Relaxed surfaces of CdSnSbP (Cc)

Miller indices refer to the conventional cell with roughly a = 8.9 Å, b = 8.9 Å, c = 7.5 Å, beta = 125.3°. A slab's termination, or an adsorbate's site, needn't be the most stable one. Unless it was free, the lattice is the bulk crystal's, which may come from another functional.

A (010) slab (6 Cd, 6 P, 6 Sb and 6 Sn atoms), relaxed in r2SCAN+rVV10:
24
Lattice="7.4312 0 0 -2.3531 7.1874 0 0 0 25.6163" pbc="T T F"
P 6.335 1.058 6.942
Sb 1.565 4.58 7.07
Sn 4.256 0.107 7.733
Cd -0.947 3.41 7.876
Cd 7.294 0.043 9.108
Sb 2.445 1.055 9.602
Sn 2.622 3.866 9.573
P 5.043 4.688 9.558
Sb 6.261 1.105 11.604
Sn -1.093 3.924 11.63
P 1.337 4.683 11.627
Cd 3.676 0.042 11.975
Cd 2.5 3.635 13.641
Sn 0.083 0.33 13.986
P 2.514 1.089 13.989
Sb 5.084 4.699 14.012
Sn 3.798 0.272 16.044
Sb 1.268 4.648 16.015
P 6.219 1.095 16.058
Cd 6.118 3.637 16.508
Cd -2.124 7.003 17.74
Sn 3.08 3.701 17.883
Sb 2.741 0.986 18.546
P 5.158 4.652 18.674

A (110) slab (6 Cd, 6 P, 6 Sb and 6 Sn atoms), relaxed in r2SCAN+rVV10 with the first 10 atoms held:
24
Lattice="6.2265 0 0 -3.0303 6.7853 0 0 0 30.1214" pbc="T T F"
Sb 2.294 5.162 11.793
Cd 3.782 2.985 12.759
P 2.198 1.038 13.246
Sn 0.561 5.802 13.892
P -0.805 3.766 14.574
Sn 0.676 1.784 15.144
Sb 2.278 6.444 16.016
Cd 4.114 4.422 16.672
Sb 2.287 2.378 17.362
Cd 3.774 0.201 18.329
P 1.946 3.776 7.559
Sn 3.665 1.774 7.86
Cd 3.7 5.391 8.061
P -0.707 6.646 9.115
Sn 0.638 4.498 9.608
Sb 5.121 2.425 10.323
Cd 0.833 0.551 11.101
P -0.903 5.063 18.794
Sn 0.539 3.102 19.437
P 5.477 1.026 20.177
Sn -2.259 5.782 20.816
Cd 3.555 1.339 21.833
Sb 1.959 3.927 21.757
Sb -0.23 5.638 22.891
